Relaxed structures: amorphous As29Si16Sb12Te43

A learned potential made each cell by melting and quenching, and DFT then relaxed it at 0 K.

A cell of the glass, with its volume free (As28Sb12Si16Te42), relaxed in r2SCAN+rVV10:
98
Lattice="14.6478 0 0 0 14.6478 0 0 0 14.6478" pbc="T T T"
As 10.733 3.737 0.115
Te 6.425 8.01 0.315
As 13.845 3.538 0.521
Te 10.252 7.586 0.576
As 7.815 0.406 0.778
Sb 1.719 2.619 0.846
Si 5.493 1 0.888
Te 3.851 13.755 0.95
Sb 5.656 5.193 1.425
Te 14.565 7.332 1.378
Sb 12.174 9.509 1.395
Sb 4.071 8.891 1.473
Te 10.282 11.743 1.477
Te 14.159 12.196 2.549
Te 4.917 2.571 2.703
Te 10.878 0.619 2.856
Te 3.722 6.535 3.033
Te 7.942 6.871 3.246
As 11.884 4.587 3.269
Te 1.61 3.628 3.441
Te 5.187 10.192 3.733
Sb 14.295 0.17 3.8
Sb 8.797 10.789 3.765
Te 1.335 10.738 4.017
Te 7.369 13.255 4.135
As 13.776 3.274 4.232
Si 10.712 2.726 4.251
As 8.416 3.383 4.398
Si 9.622 14.154 4.792
Te 2.289 0.011 4.926
Sb 5.913 7.795 5.032
Te 11.396 8.378 5.04
Si 11.157 5.868 5.176
Te 0.676 6.693 5.242
As 8.761 5.58 5.44
Te 10.944 12.052 5.372
Te 4.928 4.254 6.084
Si 14.226 4.597 6.144
As 0.239 11.472 6.278
Te 13.148 0.028 6.414
Te 5.557 1.592 6.504
As 11.495 2.109 6.473
Si 7.976 2.328 6.496
Te 7.631 9.639 6.656
Si 1.983 13.024 6.823
As 9.567 0.608 6.912
Te 4.29 11.961 6.985
As 12.163 5.049 7.226
As 9.744 8.203 7.171
As 3.526 9.477 7.317
Si 0.364 7.609 7.537
Te 1.04 3.168 7.618
Si 1.149 9.811 7.675
As 9.899 11.985 8.033
As 12.835 7.107 8.427
As 11.136 9.876 8.356
Te 8.379 3.834 8.522
Sb 5.946 5.272 8.5
Te 1.435 14.077 9.073
As 1.688 6.501 9.198
Te 12.333 1.938 9.698
Si 14.196 3.546 9.66
As 4.23 9.057 9.668
Te 11.698 13.036 9.666
Te 4.139 3.562 9.914
As 0.417 10.238 9.89
Te 6.422 0.016 10.1
Te 7.803 11.213 10.149
As 14.115 5.914 10.228
As 4.287 11.422 10.326
Si 2.013 8.555 10.379
Si 1.943 11.973 10.415
Sb 10.058 9.644 10.83
Te 8.722 7.146 10.972
As 8.645 0.813 11.211
Te 11.26 6.13 11.435
Te 0.985 2.826 11.668
As 4.472 0.143 11.84
Sb 9.917 13.223 11.992
Sb 5.097 4.42 12.347
As 11.363 2.648 12.431
Te 6.806 9.848 12.544
Te 2.108 7.962 12.804
As 4.334 10.933 12.788
Te 1.58 12.558 12.821
Si 13.623 2.302 13.159
Si 7.835 1.608 13.341
As 5.463 1.894 13.25
Te 12.923 10.254 13.414
Si 5.068 13.091 13.451
As 10.911 0.492 13.7
Te 8.326 4.081 13.735
Te 13.469 14.534 13.917
Si 11.554 5.842 13.987
As 13.991 5.752 14.019
Te 7.45 12.695 14.244
Te 3.081 4.94 14.325
Sb 0.877 9.963 14.379

A cell of the glass, with its volume free (As30Sb12Si16Te44), relaxed in r2SCAN+rVV10:
102
Lattice="14.7727 0 0 0 14.7727 0 0 0 14.7727" pbc="T T T"
Te 2.905 3.298 -0.001
As 0.36 0.802 0.086
Te 6.064 11.755 0.092
Te 10.167 11.751 0.063
Te 11.478 1.458 0.253
Si 7.904 5.079 0.43
Si 2.476 14.473 0.557
As 14.706 9.075 0.77
Te 10.248 5.085 1.364
Te 14.201 5.14 1.407
As 12.349 8.541 1.397
Si 8.125 11.14 1.419
Te 3.858 8.539 1.497
Te 8.394 8.643 1.631
Te 1.921 12.208 1.625
As 6.157 5.373 2.035
Te 3.725 0.942 2.425
Sb 4.482 11.137 2.4
Te 8.043 14.644 2.531
Sb 1.662 3.139 2.83
Si 13.252 6.953 2.926
Te 12.631 10.701 2.871
Te 9.477 3.104 3.122
Sb 6.094 7.857 3.114
Te 14.197 0.462 3.346
As 7.523 12.217 3.451
Si 7.363 4.336 3.847
As 10.332 14.279 3.849
Te 3.211 5.327 3.852
As 0.206 7.928 4.191
Sb 2.139 14.362 4.499
As 11.987 5.878 4.666
Te 6.091 2.378 4.858
As 9.538 12.149 4.912
As 13.385 9.569 5.126
Te 13.01 2.088 5.245
Te 2.341 10.484 5.402
Si 4.044 3.7 5.585
Te 7.91 6.06 5.627
Te 11.182 8.167 5.597
Te 1.958 2.233 5.779
Te 14.4 5.902 5.802
As 9.611 0.708 5.936
Te 12.591 12.751 6.218
Sb 2.907 7.895 6.453
Te 6.239 10.519 6.545
Te 4.463 14.041 6.491
Si 11.822 0.352 6.678
As 8.287 13.475 6.667
Si 4.026 11.667 6.855
Te 0.365 13.512 7.101
As 5.489 8.111 7.277
Te 10.591 4.072 7.619
Sb 7.322 4.271 7.767
Te 4.378 4.782 7.825
As 13.793 9.883 8.533
Te 9.603 12.425 8.734
Te 14.403 3.904 8.754
As 12.47 0.571 8.935
Si 0.566 11.7 8.905
As 2.038 7.395 8.974
As 2.916 11.255 9.013
Si 12.096 2.889 9.221
Te 9.125 7.825 9.207
Sb 12.966 6.271 9.402
Te 8.522 1.416 9.461
As 5.516 8.968 9.579
Si 7.563 5.946 9.814
Si 10.434 14.572 9.863
Si 3.216 9.104 10.042
Te 2.4 14.693 9.96
As 0.008 8.204 10.102
Te 6.177 12.676 10.122
Te 12.417 11.165 10.427
As 14.472 12.924 10.744
As 5.262 2.133 10.825
As 5.574 6.848 10.773
As 3.67 12.627 10.977
Te 2.17 4.574 11.182
Sb 7.023 0.216 11.526
As 11.339 3.241 11.473
As 8.211 4.518 11.609
Sb 8.64 9.344 11.561
As 3.189 1.469 12.043
As 11.337 14.124 12.025
Te 12.931 5.241 12.139
Si 6.09 3.699 12.445
As 0.066 1.462 12.464
Te 2.853 9.183 12.47
Si 12.394 1.447 12.648
As 6.571 8.001 12.7
Sb 0.923 11.848 12.922
As 0.522 3.85 13.115
Te 10.276 7.65 13.147
Sb 4.108 5.372 13.162
Si 8.147 6.286 13.187
Te 13.606 10.007 13.295
Te 4.32 14.391 13.568
Sb 9.505 14.431 14.056
Te 0.8 6.849 14.352
Te 7.11 2.708 14.576
Te 13.848 13.306 14.626

A cell of the glass, with its volume free (As28Sb12Si16Te42), relaxed in r2SCAN+rVV10:
98
Lattice="14.6146 0 0 0 14.6146 0 0 0 14.6146" pbc="T T T"
Si 7.5 13.598 0.034
Te 12.931 14.012 0.16
Sb 0.544 12.336 0.489
As 9.262 0.46 0.557
Sb 3.879 2.566 0.617
Si 0.337 6.049 0.551
As 12.77 7.014 0.687
Te 12.142 3.288 0.94
As 7.632 2.294 1.122
Si 6.541 8.273 1.192
Sb 4.101 5.833 1.35
As 6.453 10.592 1.457
As 5.557 13.592 1.46
Te 8.811 7.423 1.73
Sb 10.044 11.376 1.731
As 13.949 10.418 1.898
As 5.615 1.288 2.266
Te 1.676 2.529 2.581
Si 12.179 13.863 2.556
Te 1.752 13.649 2.698
As 9.79 13.876 2.674
Te 3.201 11.244 2.795
Te 1.235 5.289 2.863
Te 4.57 8.147 2.987
Si 8.062 10.601 3.286
Te 12.128 4.858 3.368
Te 5.716 4.52 3.466
Si 12.969 11.845 3.53
Si 0.936 10.431 3.679
As 11.137 8.579 3.928
Te 13.034 1.094 4.075
Te 8.801 2.245 4.341
Sb 9.505 5.202 4.344
As 8.67 8.512 4.362
Te 0.588 8.277 4.9
As 11.433 10.74 5.038
Te 7.434 12.412 4.959
As 0.153 12.181 5.101
Sb 6.116 6.676 5.264
Sb 10.826 0.609 5.769
Te 4.593 13.948 5.846
Te 11.478 6.822 5.9
Sb 3.273 3.615 6.2
Te 0.46 3.784 6.218
Sb 6.98 2.486 6.541
Sb 13.605 10.172 6.531
Te 3.568 6.782 6.729
Te 2.286 0.818 6.763
Te 7.903 5.065 7.175
Te 8.997 8.979 7.247
As 5.151 10.21 7.258
Te 11.769 2.688 7.414
Sb 7.568 11.32 7.701
Si 4.157 12.285 7.706
Te 11.787 12.552 7.732
Te 0.044 5.699 8.209
As 1.818 12.209 8.257
Te 8.267 0.651 8.359
Si 3.463 3.948 8.765
Te 4.696 6.079 9.185
Si 10.22 1.993 9.255
Te 1.953 9.815 9.292
Si 2.51 0.92 9.359
As 4.52 9.396 9.504
As 13.275 13.828 9.469
Te 13.177 8.258 9.563
As 4.999 13.28 9.724
Te 4.664 2.104 9.933
Si 1.444 4.343 9.869
Sb 11.231 10.658 10.099
As 10.971 5.696 10.213
Te 0.444 2.057 10.271
As 2.572 13.383 10.337
As 9.272 3.857 10.395
Te 7.617 10.381 10.835
Si 5.254 11.224 10.854
Te 11.428 0.474 10.964
Te 9.325 12.743 11.07
Te 13.522 11.908 11.242
As 9.38 6.824 11.727
Si 13.748 7.179 11.729
As 12.823 4.957 11.787
As 1.538 7.446 11.85
As 2.382 5.163 11.932
As 6.577 14.436 12.58
Te 9.954 2.97 12.761
Te 10.579 8.97 12.754
Te 4.232 11.275 13.194
Te 6.444 2.349 13.349
As 13.11 8.669 13.463
Te 2.659 0.599 13.604
Te 0.695 4.043 13.66
As 9.467 5.385 13.799
Te 5.766 7.064 13.785
Si 4.67 13.722 13.842
Si 11.824 5.259 13.981
Te 1.827 7.971 14.438
As 8.171 11.323 14.412

A cell of the glass, with its volume free (As30Sb12Si16Te44), relaxed in r2SCAN+rVV10:
102
Lattice="14.7799 0 0 0 14.7799 0 0 0 14.7799" pbc="T T T"
As 8.425 3.808 0.134
As 2.193 5.584 0.062
Te 12.67 2.335 0.217
Te 10.335 6.76 0.237
Te 0.234 13.47 0.177
As 10.375 0.91 0.399
Si 4.545 5.409 0.429
As 1.448 3.295 0.518
Te 4.245 14.096 0.568
Si 13.658 8.31 0.793
Si 4.607 9.311 0.878
Si 13.548 0.295 1.453
As 5.346 3.445 1.456
Te 2.369 10.247 1.617
Te 6.397 10.904 1.792
Te 13.821 6.029 1.913
Te 11.45 13.755 1.865
As 9.115 2.301 2.011
As 3.175 2.395 2.021
Te 5.156 7.177 2.18
Te 13.074 10.18 2.385
Sb 11.277 3.894 2.533
Sb 1.849 6.511 2.528
Te 14.732 1.078 3.506
As 11.018 8.891 3.465
Te 8.057 6.08 3.725
Te 2.316 4.039 3.888
Te 5.685 0.122 4.107
Si 12.697 2.413 4.236
Te 8.882 12.561 4.386
Sb 5.784 4.557 4.684
Sb 12.556 7.153 4.884
Te 2.793 11.903 4.952
Te 13.36 12.394 5.007
Te 10.244 5.062 5.118
Te 10.839 1.031 5.235
Te 0.548 8.612 5.339
Te 6.885 2.081 5.648
Sb 10.554 10.478 5.649
Sb 6.695 11.286 5.575
As 3.485 14.397 5.552
Te 13.655 3.961 6.016
Te 4.759 7.99 6.278
As 8.215 9.151 6.3
Si 12.249 14.084 6.459
As 0.443 2.025 6.962
Si 5.804 5.795 7.043
As 1.133 12.337 6.952
Sb 1.761 6.737 7.364
Te 11.67 8.151 7.414
Sb 8.532 14.384 7.394
Si 0.621 10.009 7.462
Si 4.599 13.867 7.601
As 8.07 6.019 7.758
As 6.612 12.599 7.95
As 13.766 0.305 8.009
As 10.782 13.034 8.099
As 13.077 10.255 8.187
Te 4.571 1.495 8.473
As 4.432 9.282 8.596
As 12.09 1.939 8.693
Te 8.218 3.625 8.889
Te 8.347 9.606 8.887
Te 4.292 5.216 9.035
Te 14.209 6.107 9.047
Te 3.037 12.409 8.955
As 0.929 3.22 9.089
As 1.995 8.806 9.055
Si 10.915 0.081 9.642
Si 7.542 7.319 9.676
Te 2.146 0.91 9.803
As 8.637 0.598 9.994
Si 5.176 7.417 10.016
As 13.563 3.049 10.404
As 13.117 9.46 10.519
Te 11.055 6.253 10.577
Sb 7.931 13.03 11.017
Te 14.569 11.609 11.092
Te 10.797 10.628 11.205
Si 7.967 4.269 11.343
Te 0.492 6.076 11.588
As 8.676 6.557 11.64
Te 5.524 14.393 11.57
Te 14.368 1.08 12.029
Te 11.795 14.603 12.068
As 4.093 7.195 12.182
As 5.776 3.772 12.266
Te 3.504 11.047 12.427
Te 9.635 2.903 12.68
Te 2.267 2.54 12.889
Te 7.36 9.469 12.901
Sb 12.535 11.962 13.014
Sb 12.405 5.822 13.069
Si 4.888 9.143 13.29
Sb 2.36 14.49 13.291
As 5.936 5.97 13.365
Si 5.134 12.737 13.417
As 12.071 8.332 13.842
Te 8.933 13.119 13.824
Si 7.004 11.574 14.206
As 6.471 2.399 14.269
Te 0.888 9.163 14.291

A cell of the glass, with its volume free (As28Sb12Si16Te42), relaxed in r2SCAN+rVV10:
98
Lattice="14.6498 0 0 0 14.6498 0 0 0 14.6498" pbc="T T T"
Si 3.895 10.069 0.074
Te 7.795 0.013 0.626
Sb 9.852 2.078 0.587
As 4.347 5.513 0.607
Si 6.382 2.077 0.722
Te 12.328 10.164 0.66
As 7.903 3.95 0.792
Te 2.129 4.069 0.879
Te 11.885 4.294 1.061
As 2.284 8.798 1.247
As 5.776 10.828 1.338
As 3.668 0.258 1.36
Sb 12.046 7.379 1.565
Te 6.344 8.296 1.784
Te 0.552 12.407 1.772
As 14.44 1.753 2.024
Si 3.952 7.356 2.103
Si 1.497 0.068 2.344
Sb 12.621 14.512 2.599
As 4.843 2.025 2.657
Sb 9.87 10.277 2.815
Sb 1.829 10.313 3.445
Te 4.511 11.467 3.532
Te 10.318 1.377 3.584
Te 7.872 4.73 3.693
Te 10.048 7.63 3.678
Te 13.99 8.076 3.78
As 11.852 11.576 4.161
Te 5.963 0.232 4.26
Sb 10.718 4.111 4.396
Te 3.46 7.076 4.562
As 1.457 0.605 4.651
Te 7.974 11.324 4.77
As 13.913 14.15 4.94
Sb 5.649 8.901 5.093
As 6.07 3.77 5.35
Si 12.87 9.737 5.358
Te 13.824 3.51 5.578
Si 10.227 11.529 5.889
Te 2.557 13.177 5.865
As 7.31 1.742 5.969
As 12.954 1.184 6.458
Te 7.443 7.208 6.941
Te 0.247 10.108 6.879
Te 10.98 9.391 7.05
Te 10.159 13.769 7.035
Te 10.172 3.924 7.214
Te 13.461 6.887 7.315
Te 4.185 9.959 7.308
Te 3.485 1.655 7.425
Si 12.581 4.578 7.549
As 6.673 4.771 7.53
As 4.233 5.142 7.821
Si 0.915 13.537 7.764
Si 5.909 1.138 7.853
Te 6.004 13.291 7.878
As 13.629 12.127 7.997
As 0.178 1.142 8.111
As 8.32 10.558 8.67
Si 8.391 12.969 8.653
Si 6.284 7.736 9.224
Si 4.18 3.243 9.254
As 5.938 10.092 9.271
As 4.056 6.96 9.464
Te 2.219 13.038 9.885
As 6.313 2.263 9.975
Te 13.125 4.034 9.983
Te 13.307 0.3 10.112
Sb 13.575 6.835 10.244
Si 14.374 12.622 10.222
Te 10.621 7.247 10.406
Te 1.473 8.969 10.671
Te 9.427 14.07 10.685
Te 2.509 3.842 11.004
Te 7.514 6.609 11.044
As 8.378 10.133 11.084
As 10.859 9.769 11.208
As 4.62 5.492 11.407
As 3.656 10.406 11.404
As 4.87 0.878 11.545
Si 8.189 12.35 12.004
Te 5.768 13.068 12.255
Te 13.357 11.962 12.437
Te 8.791 3.433 12.787
Te 1.437 0.71 12.92
Sb 11.06 5.305 13.025
As 4.973 8.903 12.974
Sb 3.21 6.897 13.202
Sb 0.226 9.499 13.185
As 5.09 2.608 13.374
Te 13.807 6.82 13.403
Te 2.53 11.788 13.427
Si 10.521 9.631 13.59
Te 11.864 0.084 13.761
Sb 13.834 2.074 14.045
Te 9.144 11.702 14.248
Te 9.53 7.383 14.324
Si 3.064 1.929 14.424

A cell of the glass, with its volume free (As30Sb12Si16Te44), relaxed in r2SCAN+rVV10:
102
Lattice="14.8017 0 0 0 14.8017 0 0 0 14.8017" pbc="T T T"
Te 12.394 3.904 0.008
Te 9.066 2.292 0.067
Te 1.964 13.119 0.267
Te 7.578 6.9 0.534
Si 13.355 1.591 0.566
As 0.906 1.94 0.821
Te 4.266 3.53 0.86
As 1.259 7.123 0.892
Te 0.036 9.402 0.915
Te 10.579 9.976 1.117
Te 6.824 14.507 1.122
As 14.351 5.622 1.982
As 11.132 13.545 2.002
Sb 7.47 11.031 2.137
Si 1.192 14.754 2.068
Te 10.5 6.113 2.406
As 12.3 0.908 2.586
Te 4.67 11.351 2.82
As 13.064 12.088 2.806
Te 6.098 3.865 2.932
Si 5.128 13.828 2.91
Si 9.867 8.483 3.032
As 1.483 4.658 3.252
As 7.503 8.592 3.283
Te 1.165 10.29 3.293
Si 14.05 14.224 3.268
Te 4.283 7.658 3.437
Te 3.209 0.613 3.454
As 13.749 6.985 3.942
Te 0.103 2.673 4.189
Te 9.989 13.38 4.355
Si 11.732 5.874 4.596
As 4.144 4.126 4.714
Te 6.379 14.334 5.035
Sb 2.129 8.315 5.211
As 10.676 9.326 5.171
Te 7.635 5.626 5.339
As 0.773 5.973 5.27
Si 5.177 6.17 5.257
Sb 12.33 12.151 5.427
Te 11.307 3.566 5.553
Te 8.122 9.833 5.651
As 2.935 11.996 5.711
Te 14.252 14.448 5.777
As 10.632 7.097 6.319
Si 4.367 13.79 6.481
Sb 2.819 1.079 6.73
Te 7.43 2.858 6.824
As 4.829 3.084 6.864
Te 14.45 9.806 6.886
As 4.59 10.675 6.98
As 4.259 6.94 7.271
Te 10.611 0.496 7.592
As 12.747 6.663 7.593
Sb 0.985 12.175 7.623
Si 12.048 4.38 7.875
As 5.406 12.654 8.284
Sb 6.758 7.548 8.359
Si 4.41 4.91 8.458
Te 13.888 2.907 8.71
As 3.267 9.491 8.666
Te 8.931 11.787 8.675
Te 6.674 0.799 8.797
Si 8.791 14.292 9.066
Te 9.907 3.963 9.274
Te 2.142 0.316 9.362
As 2.426 4.391 9.685
Te 1.116 6.702 9.693
Si 11.982 7.535 9.7
Te 12.935 13.351 9.655
Te 9.654 8.376 9.82
Si 3.594 13.048 9.78
Te 13.587 9.507 9.945
As 2.073 11.247 9.901
Sb 11.792 1.392 10.008
Te 6.409 5.199 9.971
Te 5.41 9.36 10.188
Sb 10.661 11.958 10.94
As 4.51 2.322 11.313
As 12.572 5.781 11.277
Te 9.349 14.433 11.538
Sb 10.017 5.3 11.834
As 14.474 12.876 11.809
Te 2.078 7.912 11.982
As 14.734 0.546 12.072
Sb 3.591 4.73 12.055
Te 4.605 13.304 12.1
Te 8.099 10.292 12.553
Te 6.992 2.344 12.687
Te 12.779 9.446 12.719
Si 3.676 0.756 12.807
As 10.745 2.92 12.983
Te 0.953 4.138 13.045
As 12.614 0.527 13.372
As 12.974 6.941 13.406
Si 0.532 6.583 13.487
Si 1.554 0.481 13.817
Sb 9.639 8.304 13.763
Te 12.703 12.713 13.812
Te 5.258 8.039 14.407
As 5.33 1.422 14.47
Sb 6.022 10.736 14.488
